Relaxed structures from a DFT study of the I2 stacking fault on (0001) in a random wurtzite Al0.667Sc0.333N alloy

They can include metastable forms and reference structures, such as a clean host or a free molecule. Learned potentials proposed many of the starting structures, and made any amorphous part.

The alloy (Al48N72Sc24), relaxed in r2SCAN:
144
Lattice="9.7976 -5.6566 0 0 11.3133 0 -1.6329 -0.9428 15.2417" pbc="T T T"
Al 4.915 2.828 0.14
Sc 9.732 -5.548 0.196
Al 4.917 -2.855 0.242
Al 8.121 -2.804 0.185
Al 6.499 -0.034 0.174
Al 1.657 2.842 0.185
Sc 8.07 2.78 0.165
Sc 0.012 5.564 0.168
Al 3.36 5.654 0.187
Al 6.476 5.672 0.222
Sc 1.735 8.462 0.151
Al 3.283 0.016 0.277
N 5.083 2.923 2.04
N 8.233 -2.865 2.101
N 6.699 0.038 2.091
N 1.519 2.773 2.121
N 4.82 -2.872 2.177
N 6.529 5.68 2.164
N 3.287 5.798 2.172
N 1.714 8.387 2.218
N 3.167 -0.074 2.267
N -0.082 0.088 2.299
N 8.086 2.764 2.26
N 0.019 5.647 2.257
Sc 3.299 3.774 2.618
Al 1.556 0.952 2.733
Sc 4.994 0.995 2.743
Al -0.038 3.751 2.743
Al 8.111 -4.658 2.765
Al 3.238 -1.995 2.806
Sc 6.561 -1.89 2.814
Al 8.205 0.939 2.818
Al 6.58 3.828 2.788
Al 1.621 6.589 2.786
Al 4.93 6.622 2.772
Sc 0.011 9.383 2.824
N 1.581 0.964 4.594
N 3.412 3.705 4.639
N -0.16 3.847 4.629
N 8.026 -4.579 4.651
N 3.219 -2.11 4.743
N 8.151 0.961 4.74
N 6.615 3.846 4.729
N 1.471 6.594 4.683
N 5.048 6.651 4.704
N 5.082 1.064 4.848
N 6.517 -1.823 4.95
N -0.018 9.28 4.88
Sc 3.27 -0.018 5.144
Sc 3.259 5.677 5.205
Al 4.901 -2.863 5.288
Al 8.176 -2.812 5.309
Sc -0.076 0.009 5.282
Sc 1.612 2.876 5.258
Al 5.001 2.941 5.29
Al -0.08 5.651 5.267
Al 6.59 5.709 5.322
Al 6.609 0.07 5.384
Al 8.149 2.794 5.361
Al 1.558 8.362 5.375
N 4.852 -2.872 7.148
N 8.396 -2.945 7.185
N 3.122 0.108 7.178
N 4.891 3.115 7.158
N -0.035 5.577 7.185
N 6.659 0.109 7.275
N 1.649 2.832 7.339
N 8.148 2.816 7.311
N 3.083 5.579 7.255
N 6.732 5.647 7.281
N 1.469 8.342 7.326
N 0.047 -0.013 7.368
Sc 6.619 -1.94 7.653
Sc 4.876 1.094 7.701
Sc 3.21 -1.852 7.782
Al 8.257 0.922 7.821
Al 6.538 3.798 7.787
Al 1.521 6.473 7.825
Sc 4.842 6.528 7.809
Al -0.041 9.439 7.841
Al 8.299 -4.706 7.893
Al 1.609 0.991 7.873
Al 0.052 3.751 7.855
Al 3.225 3.79 7.854
N 6.572 -2.082 9.729
N 8.315 0.809 9.699
N 6.344 3.696 9.656
N 1.584 6.379 9.71
N 8.332 -4.611 9.819
N 1.674 0.995 9.759
N 4.783 1.05 9.777
N 0.034 3.745 9.765
N 3.231 3.746 9.761
N -0.005 9.574 9.771
N 3.404 -1.757 9.884
N 4.696 6.648 9.898
Sc 6.533 5.657 10.244
Sc 1.667 8.398 10.239
Al 8.234 -2.774 10.348
Sc 6.502 -0.053 10.263
Al 0.109 0.088 10.321
Sc 8.104 2.788 10.255
Al 4.937 -2.814 10.36
Al 3.254 0.109 10.364
Al 1.637 2.825 10.352
Al 4.8 2.844 10.365
Al 0.027 5.558 10.375
Al 3.161 5.56 10.35
N 5.05 -2.773 12.234
N 0.181 0.1 12.216
N 3.115 5.498 12.235
N 8.208 -2.58 12.254
N 3.249 0.177 12.253
N 7.999 2.728 12.335
N 1.627 2.837 12.285
N 4.838 2.829 12.288
N 6.568 5.495 12.28
N -0.013 5.646 12.301
N 1.655 8.286 12.294
N 6.489 0.023 12.357
Sc 8.212 -4.607 12.752
Sc 3.292 -1.841 12.828
Al 4.86 0.968 12.838
Sc 4.851 6.545 12.802
Sc -0.009 9.43 12.788
Al 6.546 -1.826 12.869
Al 8.132 0.894 12.85
Al 1.678 1.016 12.901
Al 3.226 3.724 12.884
Al 6.44 3.704 12.878
Al 0.069 3.808 12.879
Al 1.632 6.479 12.865
N 4.738 0.83 14.747
N 8.162 -4.493 14.834
N 6.384 -1.946 14.78
N 8.181 0.908 14.756
N 0.196 3.719 14.821
N 3.284 3.748 14.83
N 6.371 3.825 14.792
N 1.814 6.493 14.776
N 0.079 -1.765 14.879
N 1.644 0.948 14.889
N 4.89 6.597 14.942
N 3.234 -1.909 14.991

The alloy (Al48N72Sc24), relaxed in r2SCAN:
144
Lattice="9.7976 -5.6566 0 0 11.3133 0 0 1.8856 15.2327" pbc="T T T"
Sc 3.359 0.002 0.142
Al 4.977 -2.816 0.215
Al 8.113 -2.788 0.24
Al 6.574 -0.016 0.212
Al 9.78 0.007 0.169
Al 4.921 2.83 0.237
Al 8.124 2.768 0.166
Sc 1.62 2.945 0.196
Al 6.525 5.637 0.167
Sc 9.653 5.642 0.185
Al 3.278 5.659 0.18
Sc 1.627 8.412 0.176
N 8.321 2.843 2.088
N 0.086 5.597 2.08
N 3.148 5.587 2.112
N 6.704 5.732 2.069
N 8.162 -2.789 2.179
N 3.344 -0.085 2.212
N 6.477 -0.03 2.156
N 4.803 2.738 2.223
N 4.908 8.639 2.206
N 1.573 2.906 2.301
N 9.695 5.591 2.276
N 1.645 8.474 2.264
Sc 4.923 6.606 2.616
Al 3.207 3.77 2.732
Sc 6.619 3.804 2.747
Al 1.6 6.573 2.738
Al 6.562 -1.851 2.775
Al 9.76 -1.842 2.764
Al 4.88 0.833 2.791
Sc 1.632 0.89 2.825
Sc 8.216 0.921 2.819
Al 8.197 6.66 2.8
Al 0.026 9.42 2.816
Al 3.244 9.431 2.792
N 3.232 3.785 4.593
N 5.036 6.534 4.638
N 1.475 6.672 4.624
N 6.684 -1.827 4.708
N 9.671 -1.755 4.652
N 4.858 0.716 4.73
N 9.778 3.788 4.739
N 8.242 6.677 4.736
N 3.097 9.433 4.689
N 1.614 0.797 4.886
N 6.706 3.885 4.852
N 8.155 0.999 4.955
Sc 4.907 2.798 5.167
Sc 4.89 8.511 5.191
Al 8.226 -2.773 5.321
Al 6.533 -0.032 5.294
Sc 1.569 2.837 5.287
Al 0.018 5.668 5.312
Sc 3.246 5.699 5.263
Al 6.626 5.768 5.286
Al 1.551 8.48 5.261
Al 3.195 -0.116 5.381
Al 8.239 2.895 5.379
Al 9.779 5.623 5.362
N 6.48 -0.039 7.155
N 4.755 2.928 7.199
N 0.237 5.537 7.185
N 6.518 5.945 7.153
N 1.599 8.406 7.179
N 4.717 8.41 7.245
N 8.365 -2.836 7.281
N 3.113 -0.134 7.339
N 8.29 2.937 7.263
N 9.782 5.645 7.316
N 3.283 5.659 7.345
N 1.685 2.816 7.377
Sc 8.257 0.891 7.643
Sc 6.514 3.926 7.698
Sc 6.474 -1.958 7.809
Al 1.595 0.956 7.85
Sc 4.854 0.978 7.823
Al 8.165 6.628 7.781
Al 3.157 9.302 7.82
Al 0.087 9.401 7.811
Al 0.135 3.777 7.897
Al 3.245 3.821 7.89
Al 1.684 6.583 7.857
Al 4.857 6.623 7.855
N 7.963 6.52 9.647
N 8.217 0.745 9.71
N 3.217 9.206 9.704
N 0.133 9.283 9.681
N 1.628 1.087 9.789
N 3.311 3.832 9.781
N 0.165 3.867 9.822
N 6.423 3.883 9.767
N 1.66 6.586 9.765
N 4.859 6.583 9.762
N 6.329 -1.845 9.903
N 5.06 1.07 9.944
Sc 8.165 -2.846 10.248
Sc 3.304 -0.093 10.236
Sc 9.722 5.601 10.227
Sc 8.125 2.766 10.276
Al 1.742 2.92 10.333
Al 0.069 5.705 10.346
Al 6.613 -0.004 10.363
Al 4.906 2.958 10.382
Al 3.261 5.679 10.354
Al 6.42 5.67 10.368
Al 1.649 8.408 10.368
Al 4.789 8.391 10.366
N 6.773 0.019 12.234
N 1.815 2.934 12.232
N 0.047 5.888 12.245
N 8.199 -3.045 12.284
N 3.306 -0.189 12.283
N 4.914 3.034 12.275
N 9.609 5.518 12.296
N 3.23 5.719 12.281
N 6.438 5.65 12.288
N 4.737 8.337 12.261
N 1.599 8.535 12.288
N 8.094 2.835 12.371
Sc 1.596 0.914 12.726
Sc 5.001 0.975 12.71
Sc 6.502 -1.956 12.801
Sc 0.021 3.851 12.758
Al 1.65 6.709 12.845
Al 8.227 1.003 12.916
Al 9.718 3.715 12.877
Al 6.511 3.818 12.914
Al 3.328 3.893 12.851
Al 8.059 6.468 12.863
Al 4.841 6.557 12.904
Al 3.26 9.335 12.891
N 9.674 -1.777 14.846
N 5.086 0.858 14.818
N 1.599 0.952 14.801
N 9.654 3.691 14.788
N 3.371 3.894 14.772
N 7.974 6.456 14.766
N 1.641 6.808 14.753
N 3.441 9.367 14.835
N 6.545 -1.909 14.932
N 8.18 0.947 14.861
N 6.501 3.746 14.881
N 4.892 6.586 14.881

The alloy (Al48N72Sc24), relaxed in r2SCAN:
144
Lattice="9.7976 -5.6566 0 0 11.3133 0 1.6329 -0.9428 15.2417" pbc="T T T"
Sc 4.97 -2.841 0.133
Al 8.182 -2.851 0.237
Al 9.762 -0.058 0.163
Al 6.56 0.01 0.236
Sc 3.234 0.127 0.191
Al 4.915 2.841 0.172
Al 8.177 2.816 0.152
Al 1.612 2.852 0.184
Sc 3.261 5.567 0.163
Al 6.61 5.654 0.197
Al 9.734 5.686 0.246
Sc 1.517 8.451 0.182
N 9.958 0.014 2.083
N 1.721 2.783 2.093
N 4.783 2.765 2.105
N 8.346 2.916 2.051
N 9.786 -5.628 2.182
N 8.089 -2.86 2.173
N 6.445 -0.082 2.231
N 6.546 5.797 2.185
N 4.97 8.392 2.206
N 3.199 0.088 2.299
N 3.282 5.646 2.255
N 1.544 8.413 2.273
Sc 6.561 3.771 2.618
Al 4.839 0.947 2.725
Sc 8.26 0.984 2.742
Al 3.237 3.749 2.74
Al 8.188 -4.684 2.776
Al 6.501 -1.992 2.793
Sc 9.837 -1.907 2.816
Al 1.588 0.992 2.761
Al 9.838 3.828 2.797
Al 1.666 6.586 2.814
Al 4.883 6.594 2.786
Sc 3.27 9.381 2.822
N 4.867 0.962 4.586
N 1.5 1.075 4.648
N 6.673 3.707 4.641
N 3.113 3.845 4.626
N 8.31 -4.657 4.707
N 6.484 -2.108 4.732
N 9.878 3.846 4.733
N 1.618 6.612 4.736
N 4.738 6.6 4.686
N 8.344 1.061 4.846
N 3.25 9.28 4.88
N 9.782 -1.829 4.952
Sc 6.542 -0.026 5.162
Sc 6.525 5.679 5.21
Al 9.855 -5.601 5.318
Al 8.159 -2.861 5.293
Sc 3.202 0.01 5.271
Al 1.649 2.843 5.304
Sc 4.882 2.872 5.266
Al 8.263 2.94 5.287
Al 3.189 5.651 5.264
Al 9.873 0.065 5.378
Al 1.618 8.448 5.355
Al 4.829 8.367 5.381
N 8.106 -2.87 7.157
N 6.393 0.104 7.197
N 1.868 2.713 7.174
N 8.155 3.117 7.154
N 3.235 5.579 7.183
N 9.995 -5.662 7.275
N 9.923 0.105 7.263
N 4.921 2.836 7.349
N 6.355 5.586 7.267
N 4.746 8.349 7.339
N 1.619 8.471 7.303
N 3.326 -0.012 7.355
Sc 9.886 -1.941 7.643
Sc 8.151 1.1 7.701
Sc 6.482 -1.845 7.826
Al 9.807 3.799 7.774
Al 4.788 6.476 7.832
Sc 8.112 6.532 7.83
Al 1.719 6.575 7.809
Al 3.225 9.442 7.838
Al 1.775 0.948 7.873
Al 4.88 0.995 7.885
Al 3.314 3.751 7.854
Al 6.497 3.795 7.865
N 9.618 3.694 9.638
N 9.834 -2.093 9.714
N 4.839 6.378 9.721
N 1.763 6.454 9.681
N 3.252 -1.736 9.769
N 1.815 1.034 9.781
N 4.946 1.012 9.775
N 8.065 1.064 9.771
N 3.281 3.742 9.762
N 6.507 3.757 9.776
N 7.974 6.64 9.939
N 6.677 -1.741 9.954
Sc 9.838 -5.671 10.232
Sc 1.566 8.425 10.244
Sc 4.919 8.406 10.242
Sc 9.756 -0.07 10.275
Al 3.377 0.093 10.325
Al 1.686 2.848 10.341
Al 8.224 -2.819 10.383
Al 6.539 0.155 10.385
Al 4.896 2.857 10.35
Al 8.087 2.853 10.375
Al 3.266 5.554 10.363
Al 6.418 5.568 10.372
N 3.463 0.107 12.219
N 1.63 2.999 12.235
N 8.344 -2.787 12.262
N 6.549 0.264 12.279
N 8.145 2.847 12.301
N 4.875 2.916 12.277
N 9.902 5.442 12.259
N 6.358 5.527 12.269
N 3.194 5.636 12.28
N 1.464 8.321 12.319
N 4.899 8.316 12.288
N 9.718 -0.018 12.37
Sc 6.584 -1.79 12.718
Sc 8.175 6.51 12.727
Sc 1.692 0.991 12.844
Al 4.945 1.101 12.849
Al 3.234 3.802 12.848
Al 4.823 6.501 12.834
Sc 3.205 9.419 12.777
Al 9.828 -1.848 12.928
Al 8.169 1.005 12.916
Al 6.528 3.735 12.879
Al 9.766 3.675 12.917
Al 1.546 6.506 12.871
N 4.865 6.565 14.742
N 8.333 -4.809 14.828
N 6.624 -1.764 14.835
N 11.27 0.803 14.775
N 4.898 1.173 14.761
N 3.114 3.699 14.762
N 6.709 3.716 14.821
N 9.777 -1.922 14.893
N 3.124 -1.794 14.861
N 8.171 0.952 14.894
N 9.808 3.742 14.859
N 1.635 0.951 14.964

The alloy (Al48N72Sc24), relaxed in r2SCAN:
144
Lattice="9.7976 -5.6566 0 0 11.3133 0 0 -1.8856 15.2212" pbc="T T T"
Sc 3.408 -1.913 0.069
Al 4.974 0.98 0.108
Sc 1.649 1.053 0.116
Al 3.271 3.766 0.147
Sc 9.695 3.794 0.09
Sc 1.621 6.469 0.077
Al 6.567 -1.89 0.199
Al 9.753 -1.878 0.191
Al 8.148 0.957 0.181
Al 6.522 3.811 0.171
Al 4.933 6.524 0.234
Al 8.072 6.623 0.186
N 4.799 0.869 2.017
N 8.159 -4.804 2.099
N 8.29 1.058 2.12
N 3.133 3.829 2.081
N 6.672 3.83 2.098
N 0.037 3.872 2.105
N 6.443 -1.983 2.161
N 3.387 -1.883 2.196
N 1.601 0.991 2.216
N 9.754 3.875 2.213
N 1.631 6.489 2.162
N 4.893 6.497 2.186
Sc 4.899 2.843 2.601
Al 9.773 -5.615 2.745
Al 3.235 -0.007 2.67
Sc 6.561 0.029 2.734
Al 1.581 2.897 2.722
Al 3.204 5.625 2.741
Al 6.599 5.631 2.742
Al 4.883 -2.95 2.768
Sc 8.19 -2.859 2.816
Al 8.223 2.9 2.77
Al 0.02 5.688 2.756
Sc 1.642 8.455 2.778
N 3.227 -0.004 4.564
N 5.019 2.77 4.647
N 1.48 2.934 4.628
N 9.702 -5.54 4.658
N 4.849 -3.076 4.73
N 9.765 0.033 4.711
N 8.243 2.886 4.732
N 3.091 5.648 4.667
N 6.685 5.69 4.702
N 6.67 0.107 4.877
N 1.612 8.339 4.875
N 8.152 -2.781 4.978
Sc 4.891 -0.997 5.21
Sc 4.876 4.739 5.236
Al 6.526 -3.821 5.303
Sc 1.58 -0.952 5.343
Al 0.029 1.897 5.31
Sc 3.234 1.916 5.278
Al 6.618 1.999 5.295
Al 1.537 4.726 5.285
Al 8.241 4.76 5.324
Al 8.231 -0.868 5.382
Al 9.783 1.854 5.38
Al 3.182 7.414 5.384
N 6.469 -3.817 7.163
N 4.745 -0.858 7.231
N 0.246 1.76 7.189
N 6.522 2.181 7.166
N 1.591 4.643 7.204
N 8.297 -0.827 7.275
N 9.788 1.873 7.337
N 4.701 4.641 7.279
N 8.372 4.704 7.291
N 1.691 -0.971 7.418
N 3.281 1.878 7.361
N 3.104 7.4 7.355
Sc 8.255 -2.882 7.62
Sc 6.514 0.156 7.691
Sc 4.845 -2.81 7.849
Al 8.174 2.855 7.795
Al 0.085 5.638 7.846
Sc 6.475 5.581 7.809
Al 0.139 0.003 7.906
Al 3.242 0.042 7.918
Al 1.682 2.81 7.867
Al 4.857 2.847 7.862
Al 3.144 5.534 7.856
Al 1.596 8.485 7.894
N 8.208 -3.032 9.694
N 7.981 2.754 9.663
N 3.201 5.433 9.745
N 0.138 5.521 9.728
N 0.174 0.089 9.824
N 3.309 0.055 9.803
N 6.433 0.121 9.762
N 1.657 2.805 9.777
N 4.866 2.81 9.763
N 1.635 8.619 9.846
N 6.314 5.712 9.891
N 5.049 -2.696 9.968
Sc 8.158 4.72 10.231
Sc 8.122 -1.014 10.273
Sc 9.718 1.838 10.296
Al 0.054 1.922 10.337
Sc 3.314 7.439 10.299
Al 6.608 -3.77 10.369
Al 1.74 -0.847 10.373
Al 4.917 -0.799 10.381
Al 3.271 1.903 10.352
Al 6.434 1.908 10.37
Al 1.642 4.609 10.407
Al 4.793 4.617 10.362
N 6.766 -3.73 12.241
N 0.009 2.097 12.221
N 4.744 4.558 12.243
N 8.173 4.554 12.244
N 1.815 -0.816 12.292
N 4.952 -0.696 12.262
N 3.258 1.931 12.263
N 6.469 1.91 12.289
N 8.108 -0.93 12.368
N 9.614 1.779 12.392
N 1.594 4.685 12.354
N 3.333 7.34 12.367
Sc 5.02 -2.734 12.706
Sc 1.626 8.468 12.75
Sc 9.785 -5.573 12.781
Al 1.643 2.8 12.839
Sc 6.474 5.609 12.806
Al 8.222 -2.759 12.925
Al 9.726 -0.065 12.882
Al 3.365 0.124 12.862
Al 6.551 0.087 12.903
Al 4.852 2.791 12.895
Al 8.052 2.791 12.872
Al 3.259 5.513 12.883
N 1.616 2.574 14.72
N 7.969 2.946 14.746
N 5.123 -2.718 14.78
N 9.688 -0.091 14.754
N 3.457 0.094 14.758
N 6.571 0.064 14.842
N 4.888 2.804 14.837
N 3.399 5.495 14.768
N 1.66 8.502 14.791
N 9.602 -5.578 14.856
N 8.169 -2.808 14.866
N 6.476 5.673 14.919

The alloy (Al48N72Sc24), relaxed in r2SCAN:
144
Lattice="9.7976 -5.6566 0 0 11.3133 0 1.6329 0.9428 15.2199" pbc="T T T"
Sc 3.382 -1.931 0.05
Sc 1.657 1.073 0.111
Al 6.452 3.764 0.125
Sc 9.737 3.8 0.082
Sc 1.623 6.505 0.108
Al 8.125 -4.659 0.179
Al 6.591 -1.895 0.23
Al 9.756 -1.914 0.168
Al 8.081 0.892 0.178
Al 5.021 0.998 0.171
Al 3.302 3.771 0.174
Al 4.894 6.559 0.181
N 6.417 3.689 2.026
N 9.801 -1.953 2.082
N 8.033 0.848 2.136
N 4.997 0.965 2.102
N 3.23 3.811 2.109
N 4.768 6.631 2.108
N 8.321 6.662 2.112
N 3.279 9.304 2.15
N 6.538 -1.968 2.185
N 1.611 1.064 2.221
N 9.929 3.89 2.211
N 1.657 6.674 2.202
Al 4.846 2.819 2.64
Sc 6.55 5.666 2.602
Al 8.237 -2.844 2.733
Al 6.486 -0.105 2.744
Al 1.614 2.89 2.732
Sc 8.185 2.856 2.749
Al 3.22 5.696 2.73
Al 4.849 8.442 2.738
Sc 3.283 -0.038 2.761
Sc 9.783 -0.022 2.835
Al 9.874 5.743 2.787
Al 1.669 8.512 2.785
N 4.836 2.81 4.534
N 1.54 2.96 4.643
N 6.665 5.591 4.648
N 3.133 5.738 4.641
N 8.319 -2.783 4.696
N 6.466 -0.231 4.714
N 9.888 5.73 4.749
N 1.618 8.517 4.739
N 4.734 8.47 4.666
N 3.25 -0.147 4.86
N 8.304 2.932 4.892
N 9.78 0.052 4.993
Sc 6.513 1.84 5.206
Sc 6.516 7.561 5.236
Al 9.876 -3.712 5.324
Al 8.145 -0.984 5.3
Sc 3.201 1.871 5.34
Al 1.663 4.729 5.316
Sc 4.88 4.73 5.275
Al 8.265 4.831 5.3
Al 3.182 7.543 5.29
Al 4.813 -1.073 5.38
Al 9.872 1.964 5.394
Al 1.627 10.342 5.383
N 8.091 -0.985 7.157
N 6.371 1.977 7.223
N 1.876 4.588 7.195
N 8.159 5.011 7.17
N 3.227 7.468 7.207
N 10.006 -3.774 7.293
N 9.93 2.002 7.288
N 6.335 7.469 7.28
N 1.627 10.363 7.337
N 4.731 -1.086 7.353
N 3.319 1.856 7.421
N 4.915 4.706 7.358
Sc 9.882 -0.056 7.618
Sc 8.144 2.985 7.689
Sc 8.107 -2.899 7.807
Sc 6.47 0.023 7.839
Al 9.812 5.685 7.795
Al 1.722 8.472 7.845
Al 3.225 -0.001 7.903
Al 1.771 2.833 7.916
Al 4.871 2.872 7.917
Al 3.316 5.638 7.865
Al 6.491 5.674 7.863
Al 4.776 8.362 7.858
N 9.841 -0.207 9.694
N 9.618 5.578 9.664
N 4.831 8.265 9.748
N 1.772 8.359 9.727
N 1.805 2.915 9.839
N 4.943 2.885 9.798
N 8.063 2.951 9.763
N 3.291 5.635 9.773
N 6.498 5.638 9.764
N 7.948 -2.771 9.885
N 3.262 0.131 9.858
N 6.684 0.135 9.948
Sc 9.784 -3.772 10.234
Sc 4.955 -1.039 10.297
Sc 9.758 1.814 10.26
Al 1.691 4.755 10.336
Sc 1.547 10.32 10.322
Al 8.235 -0.938 10.366
Al 3.381 1.982 10.371
Al 6.548 2.024 10.376
Al 4.9 4.73 10.356
Al 8.067 4.738 10.371
Al 3.268 7.438 10.408
Al 6.427 7.449 10.352
N 8.39 -0.902 12.238
N 1.655 4.927 12.22
N 6.377 7.396 12.227
N 9.795 -3.948 12.251
N 3.467 2.017 12.285
N 6.582 2.121 12.254
N 8.101 4.74 12.294
N 4.885 4.757 12.269
N 4.974 -1.131 12.361
N 9.746 1.888 12.353
N 3.211 7.515 12.356
N 1.444 10.259 12.437
Sc 3.265 -0.005 12.735
Sc 6.657 0.098 12.749
Sc 1.63 2.904 12.733
Sc 8.107 -2.876 12.81
Al 4.88 8.346 12.846
Al 9.86 0.056 12.908
Al 5.012 2.95 12.878
Al 8.185 2.903 12.875
Al 3.278 5.633 12.865
Al 6.475 5.63 12.876
Al 9.676 5.615 12.912
Al 1.544 8.408 12.913
N 5.006 8.333 14.707
N 11.263 -2.759 14.781
N 3.306 0.047 14.766
N 9.812 -0.015 14.835
N 6.755 0.109 14.845
N 11.28 2.716 14.808
N 5.118 2.919 14.787
N 8.207 2.872 14.783
N 3.26 5.42 14.764
N 6.505 5.661 14.798
N 9.591 5.764 14.817
N 8.123 -2.821 14.933

The alloy (Al48N72Sc24), relaxed in r2SCAN:
144
Lattice="9.7976 -5.6566 0 0 11.3133 0 -1.6329 0.9428 15.2182" pbc="T T T"
Sc 9.695 3.742 0.049
Sc 3.383 -1.934 0.14
Sc 1.695 1.029 0.126
Al 3.29 3.738 0.117
Sc 1.58 6.501 0.081
Al 8.077 -4.647 0.186
Al 6.591 -1.878 0.171
Al 9.745 -1.891 0.192
Al 8.103 0.936 0.17
Al 4.964 0.982 0.181
Al 6.509 3.83 0.194
Al 4.989 6.576 0.18
N 3.159 3.7 2.019
N 8.118 -4.622 2.122
N 6.547 -1.969 2.089
N 4.788 0.855 2.147
N 8.179 1.017 2.093
N -0.042 3.81 2.121
N 6.663 3.881 2.125
N 5.061 6.651 2.108
N 1.742 0.967 2.231
N 1.501 6.634 2.194
N -0.008 9.311 2.152
N 3.273 9.318 2.291
Sc 3.287 5.674 2.628
Al 8.147 -2.803 2.71
Al 8.184 2.842 2.749
Al 1.584 2.851 2.672
Sc 4.929 2.861 2.734
Al -0.074 5.7 2.721
Al 4.99 -2.859 2.76
Al 3.239 -0.113 2.798
Sc 6.535 -0.033 2.816
Al 6.609 5.725 2.756
Al 1.56 8.453 2.773
Sc -0.002 11.279 2.765
N 8.082 -2.728 4.628
N 1.577 2.862 4.559
N -0.175 5.746 4.626
N 5.073 -2.793 4.717
N 8.128 2.853 4.706
N 3.404 5.61 4.668
N 6.627 5.715 4.721
N 1.439 8.484 4.697
N 3.212 -0.228 4.765
N 5.039 2.939 4.875
N -0.027 11.175 4.862
N 6.513 0.043 4.98
Sc 3.247 1.858 5.204
Sc 3.245 7.587 5.23
Al 6.622 -3.731 5.324
Al 4.893 -0.991 5.315
Al 8.185 -0.946 5.304
Sc -0.046 1.881 5.346
Sc 1.6 4.773 5.281
Al 4.999 4.835 5.298
Al -0.108 7.544 5.288
Al 6.596 1.956 5.383
Al 8.153 4.677 5.375
Al 1.537 10.249 5.394
N 8.41 -1.079 7.183
N 4.841 -0.996 7.173
N 3.11 1.985 7.221
N 4.897 5.013 7.168
N -0.049 7.463 7.206
N 6.749 -3.786 7.292
N 6.663 1.999 7.277
N 8.158 4.697 7.331
N 3.072 7.473 7.276
N 0.062 1.854 7.421
N 1.648 4.712 7.364
N 1.462 10.229 7.36
Sc 6.626 -0.058 7.621
Sc 4.882 2.988 7.687
Sc 3.208 0.023 7.82
Al 8.249 2.809 7.849
Al 6.549 5.679 7.798
Al 1.508 8.36 7.849
Sc 4.847 8.404 7.814
Al 8.309 -2.829 7.91
Al 1.609 2.876 7.919
Al 0.046 5.634 7.869
Al 3.227 5.678 7.86
Al -0.041 11.312 7.9
N 6.58 -0.205 9.694
N 8.302 2.697 9.732
N 6.353 5.578 9.666
N 1.567 8.261 9.739
N 8.345 -2.739 9.824
N -0.003 0.13 9.849
N 1.677 2.884 9.803
N 4.796 2.956 9.756
N 0.024 5.632 9.778
N 3.234 5.638 9.764
N 3.414 0.136 9.932
N 4.686 8.539 9.905
Sc 6.537 -3.768 10.228
Al 8.222 -0.909 10.34
Sc 6.483 1.817 10.26
Sc 8.084 4.666 10.313
Sc 1.687 10.27 10.286
Al 4.967 -0.928 10.357
Al 0.111 1.977 10.372
Al 3.287 2.023 10.371
Al 1.638 4.731 10.356
Al 4.802 4.738 10.373
Al 0.01 7.437 10.405
Al 3.155 7.445 10.359
N 5.117 -0.874 12.227
N 8.179 -0.738 12.224
N 3.323 2.121 12.249
N 3.103 7.388 12.241
N 6.556 7.381 12.24
N 6.46 1.902 12.349
N 0.192 2 12.289
N 4.838 4.744 12.297
N 1.623 4.756 12.273
N 7.98 4.608 12.416
N -0.042 7.514 12.353
N 1.707 10.165 12.354
Sc 3.375 0.097 12.745
Sc 4.847 8.451 12.745
Sc 8.169 -2.753 12.787
Al 1.743 2.939 12.85
Sc 0.004 11.288 12.753
Al 6.59 0.073 12.903
Al 8.078 2.751 12.861
Al 4.905 2.916 12.908
Al 0.008 5.632 12.852
Al 3.219 5.626 12.895
Al 6.417 5.629 12.893
Al 1.622 8.344 12.885
N 8.014 2.701 14.721
N 1.842 2.9 14.739
N -0.015 5.421 14.746
N 4.875 -2.78 14.833
N 0.033 -0.005 14.797
N 6.545 0.016 14.827
N 3.463 0.113 14.835
N 3.257 5.657 14.835
N 6.34 5.791 14.78
N 1.757 8.323 14.778
N 8.014 -2.766 14.863
N 4.911 2.9 14.855
